Relaxed structures: amorphous SiO2/HfO2 with an oxide layer of 50% B and 50% Be

Each slab has the added oxide between SiO2 below and HfO2 above. Learned potentials melted, quenched and relaxed it. DFT then relaxed only its middle, for up to 12 steps.

A slab (B4Be4Hf24O106Si24), relaxed in r2SCAN:
162
Lattice="10.5 0 0 0 10.5 0 0 0 28" pbc="T T F"
O 10.209 9.089 5.185
O 5.078 9.391 5.25
O 7.659 10.104 5.175
O 9.969 1.146 5.273
O 5.818 1.536 5.29
O 4.571 6.675 5.366
O 2.568 8.235 5.385
O 1.618 2.688 5.536
O 4.926 4.071 5.737
Si 9.177 10.267 5.706
Si 6.171 0 5.751
O 2.42 5.132 5.777
Si 4.148 8.184 5.84
O 7.561 3.459 5.925
Si 1.2 8.951 5.899
O 1.77 10.483 5.911
Si 0.911 1.338 6.042
Si 6.017 2.934 6.129
Si 4.015 5.354 6.154
Si 1.333 4.062 6.37
O 10.188 4.301 6.377
Si 8.727 3.839 7.014
O 0.701 8.116 7.203
O 9.097 10.41 7.346
O 6.209 0.022 7.381
O 4.386 8.223 7.462
O 0.667 1.459 7.641
O 5.759 2.565 7.7
O 4.184 5.686 7.763
O 1.819 3.884 7.892
O 8.077 5.046 7.875
O 8.884 2.545 7.987
Si 9.695 1.157 8.231
Si 5.887 1.155 8.491
Si 4.749 7.035 8.523
O 6.361 6.863 8.733
Si 0.97 7.788 8.738
O 1.26 6.197 9.005
O 4.547 0.675 9.237
Si 7.219 5.559 9.2
Si 1.615 4.639 9.274
O 2.125 8.729 9.324
O 10.075 8.107 9.492
O 6.931 1.513 9.719
O 9.696 0.792 9.761
O 0.502 3.714 10.034
O 6.064 4.675 10.011
O 4.18 7.382 9.992
O 2.94 4.487 10.179
O 8.302 5.785 10.396
Si 3.054 8.37 10.617
Si 4.147 0.725 10.8
O 3.054 1.89 10.97
Si 9.7 8.464 11.005
O 8.486 9.506 11.157
O 3.595 9.785 11.233
Si 9.498 0.439 11.339
Si 6.838 1.737 11.327
Si 3.053 3.451 11.419
Si 0.365 3.195 11.578
Si 5.764 4.557 11.618
O 0.239 9.651 11.624
O 5.434 1.064 11.748
O 2.218 7.79 11.832
O 0.079 1.647 11.912
Si 9.013 5.7 11.854
O 9.813 7.116 11.905
O 6.864 3.308 11.985
O 8.198 1.279 12.053
O 4.436 3.792 12.109
O 9.67 4.178 12.055
O 1.741 3.589 12.357
O 5.802 5.931 12.422
O 8.21 5.524 13.199
Hf 1.489 9.093 13.209
B 5.36 6.443 13.692
Hf 8.189 3.316 13.862
O 2.292 0.358 13.987
O 4.106 6.418 14.082
O 0.932 7.694 14.339
O 10.322 10.021 14.295
O 9.908 2.718 14.549
O 6.374 6.914 14.532
Be 3.676 0.273 14.592
Be 7.728 5.993 14.606
O 4.724 9.651 14.568
O 7.235 1.9 14.88
Hf 0.652 1.277 15
O 7.359 4.511 15.153
Hf 9.994 8.335 15.546
Be 3.934 6.226 15.609
O 8.588 6.927 15.552
B 4.921 10.062 15.845
O 4.66 4.559 16.012
O 4.102 0.712 16.071
O 1.972 2.488 16.1
B 7.207 1.899 16.237
O 2.385 5.961 16.212
Be 6.3 4.431 16.323
O 8.244 9.229 16.448
Hf 6.733 7.607 16.493
O 0.72 0.331 16.764
Hf 2.99 4.162 16.824
O 4.551 7.18 16.792
O 5.703 9.527 16.815
O 7.971 1.062 17.011
O 6.451 2.828 16.96
O 0.673 8.228 17.096
O 6.625 5.753 17.246
B 8.381 10.3 17.32
Hf 2.511 0.956 17.519
Hf 2.588 7.358 17.805
O 3.148 9.529 17.858
O 3.642 2.558 18.193
O 3.335 5.303 18.48
O 9.022 10.057 18.49
Hf 5.522 2.491 18.796
Hf 5.243 6.039 18.785
O 6.463 7.853 18.789
Hf 5.019 9.286 18.849
Hf 0.388 9.526 18.78
O 6.007 0.631 19.201
O 1.508 0.646 19.255
O 6.19 4.26 19.336
O 3.984 7.632 19.324
O 1.33 7.811 19.353
O 0.06 2.478 20.939
O 5.311 2.48 20.943
O 0.066 5.981 20.941
O 5.314 5.978 20.942
O 0.063 9.482 20.941
O 5.314 9.481 20.943
O 2.589 2.48 21.14
O 7.84 2.479 21.138
O 2.593 5.978 21.139
O 7.842 5.979 21.136
O 2.592 9.48 21.139
O 7.84 9.479 21.145
Hf 1.478 0.728 21.424
Hf 6.729 0.729 21.428
Hf 1.478 4.229 21.425
Hf 6.728 4.229 21.425
Hf 1.48 7.729 21.425
Hf 6.729 7.729 21.427
Hf 4.064 2.479 22.53
Hf 9.315 2.478 22.526
Hf 4.066 5.977 22.529
Hf 9.315 5.978 22.526
Hf 4.066 9.479 22.528
Hf 9.318 9.478 22.529
O 0.113 0.73 22.898
O 5.362 0.731 22.901
O 0.111 4.229 22.896
O 5.361 4.228 22.899
O 8.17 4.229 22.949
O 0.113 7.73 22.897
O 5.362 7.727 22.899
O 2.92 0.729 22.951
O 8.172 0.731 22.954
O 2.919 4.229 22.954
O 2.922 7.73 22.951
O 8.171 7.726 22.953

A slab (B4Be4Hf24O106Si24), relaxed in r2SCAN:
162
Lattice="10.5 0 0 0 10.5 0 0 0 29" pbc="T T F"
O 7.376 3.233 5.447
O 6.539 0.26 5.855
Si 7.037 1.801 6.232
O 9.09 5.178 6.347
O 6.461 5.6 6.401
Si 7.638 4.477 6.488
O 8.537 1.467 6.76
O 10.352 9.984 6.817
O 4.227 7.091 6.861
O 6.605 8.215 6.92
O 0.634 2.072 7.04
O 5.668 2.308 6.972
O 10.481 7.232 7.075
Si 6.073 9.755 7.072
Si 5.798 6.813 7.23
O 4.453 9.65 7.209
Si 9.944 0.983 7.347
O 2.06 8.692 7.342
O 3.15 3.108 7.437
O 0.946 4.693 7.449
Si 10.15 5.696 7.473
Si 0.469 8.68 7.592
Si 3.575 8.362 7.679
Si 1.544 3.213 7.778
O 7.687 3.846 7.986
Si 4.573 2.698 8.098
O 6.627 10.364 8.488
O 5.784 6.479 8.838
O 9.738 0.863 8.947
O 5.279 3.87 9.013
O 9.519 5.755 8.966
O 4.537 1.378 9.054
O 0.088 8.867 9.175
O 3.736 7.984 9.268
O 1.504 2.949 9.366
Si 6.876 3.673 9.371
Si 5.978 0.838 9.619
O 6.96 2.121 9.899
Si 4.671 6.866 9.982
Si 10.44 10.304 9.976
O 1.442 0.39 10.228
O 7.491 4.757 10.399
Si 8.953 5.498 10.473
Si 1.819 1.929 10.587
O 3.539 5.848 10.602
O 5.671 10.453 10.899
O 9.072 6.919 11.211
O 3.268 2.109 11.31
O 9.864 4.446 11.288
O 5.523 7.394 11.266
Be 10.431 7.522 11.265
O 9.633 9.954 11.345
O 1.372 7.316 11.47
O 0.789 2.387 11.712
Si 2.522 6.251 11.845
Si 0.478 3.859 12.272
O 1.736 4.904 12.354
Si 5.796 0.012 12.498
Si 5.041 7.645 12.797
O 7.359 10.49 12.819
Si 3.534 1.817 12.888
Si 8.95 10.153 12.871
O 3.586 6.899 12.96
O 5.081 1.355 13.069
O 4.946 9.251 13.074
O 2.544 0.577 13.281
O 9.015 8.668 13.563
O 9.67 0.769 13.7
O 10.482 3.373 13.74
O 3.161 3.075 13.836
O 6.194 7.215 13.885
O 9.313 5.636 14.296
Be 10.287 1.907 14.466
Hf 8.291 7.206 14.608
Si 2.082 0.146 14.753
O 1.178 9.284 14.769
B 2.862 3.314 15.171
O 1.107 1.297 15.389
O 1.864 4.183 15.546
Hf 10.369 4.454 15.473
Be 5.83 7.09 15.477
O 6.633 5.693 15.708
O 3.395 10.358 15.664
O 9.685 2.649 15.954
O 10.079 7.493 16.023
O 3.61 2.652 16.111
O 4.447 7.642 16.103
Si 0.487 8.83 16.135
O 7.16 7.987 16.216
Be 4.328 9.228 16.169
B 6.41 4.935 16.768
O 10.106 9.919 16.996
O 1.625 8.333 17.244
Hf 0.079 1.447 17.305
O 9.612 5.219 17.286
O 5.067 10.017 17.304
O 5.142 5.03 17.417
Hf 3.938 1.294 17.479
O 7.221 4.087 17.462
B 7.228 7.787 17.571
O 2 0.671 17.794
O 1.993 5.762 17.817
Hf 3.855 6.642 17.831
O 8.452 1.097 17.976
Hf 0.184 6.808 18.028
O 5.965 1.867 18.114
O 8.434 7.879 18.239
O 6.063 7.597 18.31
B 7.327 1.758 18.475
O 0.427 3.046 18.534
O 3.636 2.927 18.838
Hf 8.811 4.293 18.981
Hf 9.04 9.681 19.034
Hf 5.64 3.848 19.083
Hf 2.045 4.142 19.121
O 3.549 8.162 19.066
Hf 1.897 9.559 19.06
Hf 5.332 9.319 19.155
O 0.21 8.305 19.357
O 0.185 0.316 19.536
O 7.549 2.691 19.491
O 3.766 0.162 19.553
O 7.207 5.304 19.627
O 0.105 5.437 19.601
O 3.845 5.378 19.569
O 7.141 10.211 19.578
O 1.971 4.219 21.22
O 5.465 4.22 21.218
O 8.967 4.224 21.214
O 1.965 9.47 21.216
O 5.473 9.472 21.215
O 8.964 9.473 21.217
O 1.966 1.495 21.416
O 5.47 1.496 21.41
O 8.968 1.5 21.401
O 1.97 6.745 21.412
O 5.468 6.747 21.408
O 8.967 6.748 21.409
Hf 0.215 0.383 21.7
Hf 3.717 0.383 21.699
Hf 7.22 0.38 21.699
Hf 0.217 5.634 21.699
Hf 3.718 5.63 21.704
Hf 7.216 5.632 21.699
Hf 1.967 2.968 22.804
Hf 5.469 2.965 22.801
Hf 8.967 2.967 22.796
Hf 1.968 8.217 22.8
Hf 5.469 8.216 22.799
Hf 8.967 8.217 22.8
O 0.213 1.819 23.227
O 3.719 1.817 23.227
O 7.222 1.816 23.224
O 0.216 4.26 23.171
O 3.717 4.258 23.178
O 7.216 4.257 23.169
O 0.217 7.068 23.225
O 3.719 7.069 23.227
O 7.216 7.066 23.226
O 0.212 9.51 23.172
O 3.718 9.51 23.168
O 7.217 9.509 23.175

A slab (B4Be4Hf24O106Si24), relaxed in r2SCAN:
162
Lattice="10.5 0 0 0 10.5 0 0 0 28" pbc="T T F"
O 6.931 1.698 5.076
O 6.355 4.455 5.305
O 7.755 9.486 5.3
O 8.863 3.273 5.425
O 6.727 7.056 5.575
Si 7.271 3.165 5.72
O 9.401 7.14 5.663
Si 6.895 0.259 5.877
O 0.881 2.665 5.913
O 5.298 10.439 5.88
O 4.234 6.1 5.99
Si 8.002 7.991 5.962
Si 5.842 5.8 6.121
O 1.516 6.285 6.129
O 3.029 1.208 6.498
O 3.01 3.944 6.52
Si 10.006 3.238 6.562
Si 2.876 5.554 6.714
Si 10.464 6.344 6.669
Si 2.219 2.569 6.832
O 10.113 4.796 7.008
Si 4.367 0.51 7.083
O 7.133 3.147 7.333
O 7.339 0.576 7.436
O 8.03 8.326 7.546
O 6.109 5.636 7.708
O 9.803 2.257 7.881
O 5.075 1.674 7.986
O 4.183 9.731 8.045
O 10.271 7.116 8.093
Si 6.678 1.872 8.203
O 2.779 5.827 8.313
O 1.797 2.549 8.412
Si 8.895 7.682 8.751
Si 0.381 2.845 9.103
Si 6.231 6.43 9.14
O 5.447 7.877 9.276
O 0.644 4.443 9.439
O 7.839 6.66 9.42
Si 4.519 9.181 9.53
Si 2.122 5.136 9.63
O 7.021 1.756 9.78
O 9.41 8.745 9.824
O 5.606 5.458 10.207
O 5.223 10.414 10.308
O 3.158 4.131 10.385
O 3.23 8.934 10.505
O 0.28 2.172 10.557
O 1.925 6.325 10.711
Si 6.507 0.646 10.887
O 7.513 9.918 11.199
Si 8.987 9.309 11.254
Be 6.211 4.869 11.406
O 9.987 0.004 11.594
Si 10.087 1.561 11.869
Si 3.671 3.806 11.879
O 7.617 5.001 11.915
O 8.668 2.268 12.049
Si 2.797 9.002 12.078
O 3.317 2.331 12.228
O 1.186 8.717 12.233
O 6.266 1.415 12.302
Si 2.232 6.343 12.271
O 5.143 4.281 12.418
O 9.174 8.18 12.422
O 3.28 7.511 12.691
O 2.956 5.014 12.89
O 3.185 10.263 12.935
O 0.717 6.35 12.965
Si 0.104 7.923 13.137
Be 3.01 1.239 13.187
Si 7.538 1.915 13.185
O 0.282 1.551 13.381
Si 7.686 4.829 13.472
O 0.799 3.884 13.686
Be 10.485 5.107 13.696
O 7.334 3.31 13.971
O 9.046 5.447 14.141
O 8.127 0.79 14.179
B 0.883 2.664 14.256
O 6.585 5.818 14.273
Hf 4.593 5.384 14.378
O 2.246 1.979 14.507
O 0.104 8.046 14.698
Hf 9.826 0.737 15.222
O 3.76 6.804 15.442
O 0.162 2.543 15.546
O 4.515 3.928 15.559
B 2.778 1.757 15.747
O 6.43 9.382 15.688
O 3.912 1.045 15.842
Hf 7.891 6.358 15.939
O 0.602 10.114 16.108
O 8.524 8.482 16.217
O 7.899 4.46 16.401
B 3.313 7.67 16.404
O 6.19 1.79 16.571
B 7.426 9.208 16.599
Hf 0.191 8.227 16.754
O 3.895 8.827 16.77
O 2.418 2.407 16.916
Hf 5.174 10.35 16.851
O 9.685 6.386 16.995
O 6.26 6.55 17
O 9.154 1.331 17.085
O 2.12 7.281 17.105
Hf 4.535 2.9 17.302
Hf 7.64 2.842 17.422
Hf 0.473 2.718 17.672
O 7.239 9.809 17.846
O 3.858 4.604 18.214
O 1.083 4.469 18.307
O 6.135 3.748 18.381
O 10.04 9.042 18.42
O 9.263 3.598 18.47
O 4.801 1.067 18.634
Hf 5.782 5.729 18.727
Hf 9.569 5.548 18.83
Hf 2.43 5.932 18.765
Hf 9.219 0.19 18.855
O 0.384 1.421 19.158
O 7.505 1.431 19.314
O 7.714 6.35 19.274
O 4.188 6.871 19.318
Be 6.079 0.775 19.432
O 0.63 6.747 19.358
O 2.401 0.275 20.95
O 5.904 0.276 20.949
O 9.399 0.269 20.947
O 2.396 5.524 20.947
O 5.902 5.526 20.945
O 9.405 5.519 20.945
O 2.402 2.8 21.138
O 5.901 2.802 21.136
O 9.401 2.795 21.141
O 9.403 8.046 21.138
O 2.402 8.05 21.139
O 5.901 8.052 21.136
Hf 0.652 1.681 21.43
Hf 4.151 1.685 21.43
Hf 7.65 1.682 21.431
Hf 0.651 6.93 21.431
Hf 4.15 6.936 21.428
Hf 7.65 6.933 21.426
Hf 2.401 4.268 22.529
Hf 5.901 4.269 22.526
Hf 9.402 4.267 22.53
Hf 2.402 9.517 22.531
Hf 5.902 9.518 22.53
Hf 9.401 9.515 22.53
O 0.649 0.307 22.902
O 4.152 0.309 22.901
O 7.652 0.309 22.905
O 0.649 5.557 22.906
O 4.15 5.56 22.897
O 7.651 5.56 22.898
O 0.653 3.116 22.956
O 4.152 3.119 22.956
O 7.648 3.119 22.956
O 0.652 8.366 22.958
O 4.152 8.368 22.957
O 7.65 8.367 22.953

A slab (B4Be4Hf24O106Si24), relaxed in r2SCAN:
162
Lattice="10.5 0 0 0 10.5 0 0 0 28" pbc="T T F"
O 0.493 5.216 5.051
O 2.573 7.153 5.239
O 10.473 7.84 5.494
O 10.097 2.412 5.654
Si 1.056 6.641 5.676
O 5.292 7.533 5.758
O 3.752 9.564 5.791
O 7.954 8.522 5.904
Si 0.107 3.94 6.043
O 7.368 5.939 6.119
Si 3.743 7.962 6.091
O 5.491 1.182 6.257
Si 6.806 7.455 6.374
Si 9.496 8.738 6.446
O 10.063 10.273 6.381
O 2.925 1.389 6.53
Si 4.159 0.345 6.683
O 1.523 3.655 6.747
O 8.011 1.134 6.791
Si 9.605 1.288 6.763
O 6.892 3.44 6.911
O 9.396 4.462 6.981
Si 7.82 4.749 7.144
Si 6.64 1.864 7.188
O 1.114 6.364 7.269
Si 2.595 2.684 7.42
O 3.906 3.559 7.74
O 3.295 7.754 7.655
O 6.683 7.696 7.986
O 9.544 8.254 8.007
O 5.128 5.672 8.208
O 4.412 10.347 8.219
O 10.08 1.79 8.257
Si 2.109 6.927 8.4
O 7.615 5.301 8.663
O 6.284 1.548 8.754
O 2.072 2.208 8.857
Si 4.027 4.717 8.861
Si 6.416 6.373 8.871
O 2.712 5.617 9.091
Si 5.334 0.42 9.428
Si 0.552 2.324 9.448
O 1.234 7.807 9.431
Si 10.118 8.043 9.496
O 0.445 3.83 10.109
O 6.184 9.753 10.231
O 9.381 6.81 10.262
O 4.365 4.195 10.382
O 6.185 6.799 10.357
O 9.83 9.327 10.437
O 4.442 1.095 10.588
O 0.157 1.366 10.664
Si 0.858 4.28 11.645
O 2.274 5.068 11.703
Si 6.49 9.498 11.799
Si 3.856 4.708 11.873
Si 9.242 6.486 11.861
Si 6.269 6.57 11.943
Si 9.583 9.439 12.037
Si 4.843 1.406 12.127
Si 10.382 1.642 12.245
O 10.269 5.319 12.242
O 8.008 10.018 12.206
O 4.89 5.873 12.338
O 7.744 5.983 12.252
O 6.09 2.378 12.375
O 6.232 8.091 12.482
O 0.9 2.905 12.551
O 9.598 7.916 12.617
O 0.033 0.049 12.731
O 5.635 0.026 12.723
O 8.928 2.138 12.707
O 3.495 1.522 12.977
O 3.877 3.786 13.166
Hf 7.357 1.29 13.592
B 3.347 2.663 13.763
O 8.74 0.394 14.826
O 3.985 7.842 14.838
O 2.842 2.683 14.977
B 3.413 9.152 15.076
O 3.884 10.333 15.101
O 6.236 1.534 15.25
O 6.294 6.316 15.371
B 2.771 7.332 15.396
Be 5.619 7.697 15.422
O 2.133 8.637 15.542
Be 5.361 0.104 15.602
O 6.191 9.203 15.568
O 2.363 6.177 15.804
B 8.886 0.262 16.118
Be 3.238 3.202 16.29
O 10.056 0.001 16.833
O 4.662 3.408 16.974
O 10.117 4.339 17.034
O 7.837 0.446 17.056
O 7.388 3.979 17.167
Hf 6.687 5.896 17.214
O 7.879 7.58 17.228
O 5.211 0.385 17.285
Hf 6.422 2.23 17.312
O 0.326 7.458 17.331
O 5.241 7.552 17.256
O 2.19 3.57 17.444
Hf 1.151 5.483 17.399
Hf 1.229 9.377 17.413
O 2.102 0.705 17.648
Hf 6.621 9.182 17.591
Be 1.65 2.142 18.321
O 2.921 8.949 18.436
O 2.839 5.778 18.629
Hf 9.078 4 18.655
Hf 9.294 7.465 18.722
Hf 3.845 0.451 18.783
Hf 9.237 0.543 18.796
O 8.061 2.178 18.805
Hf 3.866 3.888 18.798
Hf 4.086 7.336 18.839
O 8.143 5.77 18.883
O 8.175 9.287 19.008
O 0.193 2.14 19.066
O 5.386 2.215 19.142
O 5.375 5.6 19.056
O 0.169 5.65 19.217
O 0.228 9.329 19.176
O 5.36 9.187 19.254
O 2.879 2.197 19.365
O 9.53 0.443 20.849
O 9.531 3.944 20.845
O 9.529 7.444 20.846
O 4.28 0.446 20.853
O 4.28 3.95 20.855
O 4.279 7.446 20.855
O 6.809 0.442 21.039
O 1.561 3.941 21.049
O 6.81 3.942 21.04
O 6.806 7.44 21.047
O 1.56 0.443 21.052
O 1.56 7.444 21.05
Hf 0.447 2.192 21.334
Hf 5.695 2.192 21.33
Hf 0.447 5.692 21.331
Hf 5.692 5.69 21.338
Hf 0.446 9.192 21.334
Hf 5.695 9.192 21.333
Hf 3.034 0.442 22.44
Hf 8.28 0.44 22.431
Hf 3.032 3.942 22.441
Hf 8.283 3.94 22.43
Hf 3.032 7.443 22.442
Hf 8.284 7.439 22.432
O 4.33 2.196 22.807
O 9.578 2.195 22.805
O 4.329 5.693 22.817
O 9.579 5.69 22.802
O 4.331 9.195 22.811
O 9.579 9.189 22.805
O 1.887 2.193 22.866
O 7.136 2.19 22.854
O 1.887 5.693 22.861
O 7.137 5.688 22.86
O 1.888 9.193 22.865
O 7.138 9.193 22.855

A slab (B4Be4Hf24O106Si24), relaxed in r2SCAN:
162
Lattice="10.5 0 0 0 10.5 0 0 0 28" pbc="T T F"
O 1.396 0.926 5.225
O 4.021 1.155 5.267
O 2.792 8.955 5.272
O 6.609 2.054 5.42
O 0.823 3.657 5.53
Si 2.76 0.124 5.685
O 9.337 1.757 5.672
O 4.261 6.503 5.722
O 4.731 3.863 5.795
Si 0.438 2.083 5.915
Si 5.057 2.26 5.953
O 1.676 6.366 6.119
Si 2.963 7.455 6.103
O 9.622 5.495 6.332
Si 7.914 2.068 6.425
Si 0.707 5.04 6.469
Si 5.08 5.308 6.52
O 6.716 5.609 6.533
O 8.079 3.522 7.13
Si 8.201 5.135 7.102
O 2.84 0.066 7.304
O 0.707 1.94 7.497
O 7.493 1.018 7.616
O 5.08 1.998 7.566
O 3.342 8.028 7.58
O 5.368 9.921 7.879
O 1.086 4.467 7.981
O 4.499 5.243 8.049
Si 3.788 9.513 8.073
Si 6.01 0.874 8.295
O 8.447 5.785 8.559
Si 0.792 3.009 8.7
O 9.813 2.965 9.332
Si 4.981 5.907 9.512
O 3.086 9.408 9.579
O 6.126 1.064 9.864
O 1.821 2.74 9.922
O 6.372 5.249 9.925
O 5.226 7.514 9.919
O 0.329 8.946 9.9
Si 7.948 5.558 10.057
Si 1.878 8.708 10.41
O 8.187 9.839 10.415
O 3.909 5.382 10.605
O 1.955 7.071 10.597
Si 9.147 2.961 10.812
O 8.548 6.866 10.757
Si 9.681 9.528 10.921
O 8.102 1.825 11.023
O 8.451 4.381 10.993
Si 7.139 0.482 11.079
Si 2.636 5.865 11.422
Si 5.503 8.259 11.383
O 10.383 0.376 11.507
Si 1.459 2.906 11.506
O 5.7 9.863 11.455
O 10.401 2.98 11.84
O 2.037 4.391 11.933
O 1.97 9.428 11.881
O 6.739 7.661 12.229
O 2.023 1.627 12.341
Si 8.346 7.361 12.283
O 4.167 8.059 12.268
O 9.525 8.567 12.269
Si 1.204 0.232 12.43
O 7.237 0.449 12.795
O 2.67 6.333 13.009
Be 5.652 10.411 13.082
O 4.773 1.129 13.532
O 8.653 6.481 13.535
Be 2.033 4.975 13.676
Si 3.521 7.613 13.688
O 0.62 10.277 13.925
O 0.603 5.008 14.057
Be 10.282 8.821 14.209
O 5.867 9.512 14.417
B 5.146 1.73 14.629
O 4.647 7.008 14.636
O 2.653 8.549 14.612
O 2.99 4.326 14.676
O 8.815 9.022 14.689
Hf 7.65 0.139 14.77
B 4.225 3.928 14.934
Be 5.781 6.033 14.884
O 5.443 4.518 14.976
O 1.466 1.912 15.177
Si 0.379 0.757 15.286
O 9.342 1.214 15.267
O 6.372 1.803 15.272
B 0.139 4.868 15.263
O 0.319 7.765 15.299
O 4.24 2.559 15.401
O 6.803 6.955 15.533
Hf 8.812 7.072 15.518
O 9.304 5.042 15.6
Hf 5.526 8.492 16.135
O 0.778 4.467 16.44
O 0.741 10.234 16.531
Hf 2.201 3.069 16.603
Hf 1.88 8.262 16.551
O 7.024 9.869 16.662
O 3.839 9.474 16.833
O 3.134 6.837 16.906
Hf 5.909 3.232 16.96
O 7.322 4.657 16.966
O 3.928 4.101 17.244
Hf 9.235 3.733 17.251
O 8.576 7.247 17.5
O 7.824 2.265 17.567
O 0.184 2.366 17.685
O 5.597 7.097 17.924
O 5.425 1.629 18.035
O 2.545 1.659 17.972
Hf 7.304 0.476 18.345
Hf 4.017 5.795 18.324
O 0.874 7.234 18.313
Hf 3.95 0.254 18.38
Hf 0.568 0.588 18.424
Hf 7.332 6.079 18.391
O 9.209 10.312 18.819
O 5.716 4.636 18.909
O 9.127 4.746 18.895
O 2.13 9.807 18.909
O 2.01 5.198 18.963
O 5.714 9.823 18.975
B 1.05 6.21 19.101
O 0.447 0.696 20.524
O 3.957 0.696 20.526
O 7.447 0.697 20.527
O 0.452 5.948 20.524
O 3.955 5.945 20.526
O 7.449 5.947 20.526
O 0.452 3.417 20.713
O 3.954 3.416 20.715
O 7.456 3.417 20.717
O 0.447 8.668 20.728
O 3.951 8.667 20.725
O 7.446 8.666 20.726
Hf 2.203 4.531 21.002
Hf 5.704 4.533 21.002
Hf 9.203 4.531 21.004
Hf 2.199 9.779 21.009
Hf 5.699 9.783 21.014
Hf 9.196 9.78 21.011
Hf 0.45 1.944 22.108
Hf 3.951 1.944 22.109
Hf 7.451 1.945 22.111
Hf 0.448 7.19 22.114
Hf 3.95 7.191 22.114
Hf 7.446 7.191 22.115
O 2.199 0.645 22.481
O 5.7 0.648 22.49
O 9.197 0.645 22.483
O 2.2 3.087 22.527
O 5.702 3.091 22.529
O 9.204 3.089 22.533
O 2.199 5.891 22.48
O 5.7 5.894 22.484
O 9.2 5.893 22.482
O 2.199 8.334 22.537
O 5.697 8.338 22.543
O 9.195 8.335 22.538

A slab (B4Be4Hf24O106Si24), relaxed in r2SCAN:
162
Lattice="10.5 0 0 0 10.5 0 0 0 28" pbc="T T F"
O 1.267 0.123 5.169
O 2.345 2.781 5.341
O 0.49 7.967 5.273
O 6.557 0.323 5.363
O 9.202 10.196 5.41
O 3.813 0.568 5.481
O 9.549 5.747 5.661
Si 0.176 9.542 5.741
Si 2.338 1.19 5.798
O 1.743 5.409 5.826
O 5.148 8.707 5.77
O 7.135 4.186 5.987
Si 5.132 10.328 6.026
O 4.388 4.452 6.054
Si 0.481 6.482 6.059
O 7.004 6.656 6.082
Si 2.765 4.144 6.196
Si 7.849 10.387 6.294
Si 8.097 5.47 6.362
Si 6.256 7.944 6.701
Si 5.749 4.013 6.877
O 7.51 8.94 6.965
O 1.971 1.234 7.382
O 5.652 2.505 7.431
O 0.181 9.492 7.355
O 7.8 0.941 7.556
O 0.517 6.892 7.633
O 5.297 0.058 7.652
O 2.685 3.723 7.766
O 8.501 5.274 7.938
O 5.387 7.601 8.032
Si 6.307 1.23 8.203
O 5.978 4.854 8.268
Si 0.326 8.301 8.423
Si 2.272 2.344 8.511
Si 7.323 5.26 9.035
O 9.351 8.366 9.102
O 3.498 1.702 9.403
Si 5.337 8.427 9.47
O 1.023 2.397 9.579
O 1.294 8.265 9.729
O 6.825 9.079 9.689
O 4.238 9.582 9.735
O 6.49 1.454 9.758
O 7.524 6.624 9.813
Si 8.088 8.115 10.024
O 7.402 4.086 10.076
Si 3.721 0.457 10.467
O 5.151 7.285 10.589
O 9.205 2.485 10.807
Si 0.285 2.408 11.004
O 2.356 0.173 11.198
Si 1.195 7.824 11.307
Si 6.398 1.31 11.372
Si 8.079 3.517 11.377
O 0.379 6.403 11.481
O 4.861 0.881 11.594
O 8.52 8.227 11.574
O 0.799 3.763 11.805
O 7.572 0.287 11.862
O 2.71 7.644 11.853
O 6.889 2.7 12.107
Si 5.401 6.995 12.149
O 8.872 4.701 12.151
O 0.394 1.305 12.253
Si 10.441 5.1 12.34
O 0.57 8.957 12.316
O 4.668 5.633 12.493
Be 1.752 10.168 12.489
O 6.904 6.915 12.707
B 8.032 7.66 12.731
B 3.371 8.38 12.813
O 4.701 8.181 13.022
B 7.938 10.449 13.128
B 10.04 1.16 13.398
O 3.265 3.87 13.424
O 2.78 9.391 13.486
O 9.319 10.498 13.497
Be 10.221 8.592 13.654
O 8.761 7.898 13.841
Hf 1.686 2.908 13.921
O 0.286 5.112 13.887
Si 3.913 5.237 13.87
O 7.042 10.057 14.017
O 2.305 1.121 14.131
Be 3.306 0.032 14.435
O 10.112 2.108 14.354
O 2.83 6.355 14.502
O 0.29 8.015 14.988
O 4.962 5.291 15.099
O 4.603 0.092 15.253
O 5.476 2.583 15.591
Be 9.228 7.957 15.606
O 1.524 3.557 15.681
Hf 0.594 6.101 15.685
Hf 6.472 9.55 15.816
O 5.665 7.845 16.066
Hf 3.907 6.985 16.187
Si 4.893 1.311 16.358
Hf 10.271 2.635 16.495
O 8.357 9.081 16.45
O 9.43 6.765 16.604
Hf 5.677 4.176 16.76
O 8.46 2.096 16.88
O 7.337 5.091 16.896
O 3.175 8.695 16.877
O 3.536 1.7 17.103
O 1.91 6.326 17.143
O 6.101 0.516 17.207
O 10.235 4.53 17.165
O 4.35 5.533 17.614
O 0.703 1.648 17.886
Hf 8.714 5.353 18.16
O 0.474 9.081 18.16
O 5.871 3.001 18.31
Hf 9.093 8.915 18.373
Hf 7.482 1.924 18.614
Hf 2.347 8.876 18.619
Hf 2.433 1.786 18.713
Hf 2.715 5.445 18.739
O 8.494 0.116 19.143
O 3.199 0.046 19.224
O 3.112 3.561 19.21
O 8.588 3.584 19.181
O 8.757 7.111 19.178
O 3.275 7.231 19.295
O 2.064 1.858 20.865
O 7.31 1.864 20.87
O 2.055 5.362 20.868
O 7.307 5.358 20.855
O 2.057 8.852 20.87
O 7.31 8.853 20.863
O 4.588 1.856 21.064
O 9.836 1.86 21.058
O 4.581 5.358 21.057
O 9.834 5.36 21.067
O 4.585 8.856 21.058
O 9.835 8.861 21.071
Hf 3.472 0.106 21.349
Hf 3.471 3.607 21.348
Hf 8.72 3.611 21.348
Hf 8.722 7.109 21.349
Hf 8.723 0.11 21.354
Hf 3.467 7.107 21.352
Hf 0.807 1.86 22.447
Hf 6.058 5.357 22.44
Hf 6.056 8.854 22.446
Hf 6.056 1.857 22.453
Hf 0.805 5.359 22.456
Hf 0.808 8.858 22.457
O 2.101 0.109 22.82
O 7.349 0.107 22.821
O 2.1 3.611 22.82
O 7.35 3.614 22.821
O 2.099 7.11 22.83
O 7.349 7.104 22.816
O 4.91 0.105 22.877
O 10.161 0.116 22.882
O 4.909 3.609 22.874
O 10.158 3.608 22.877
O 4.909 7.107 22.873
O 10.158 7.11 22.882
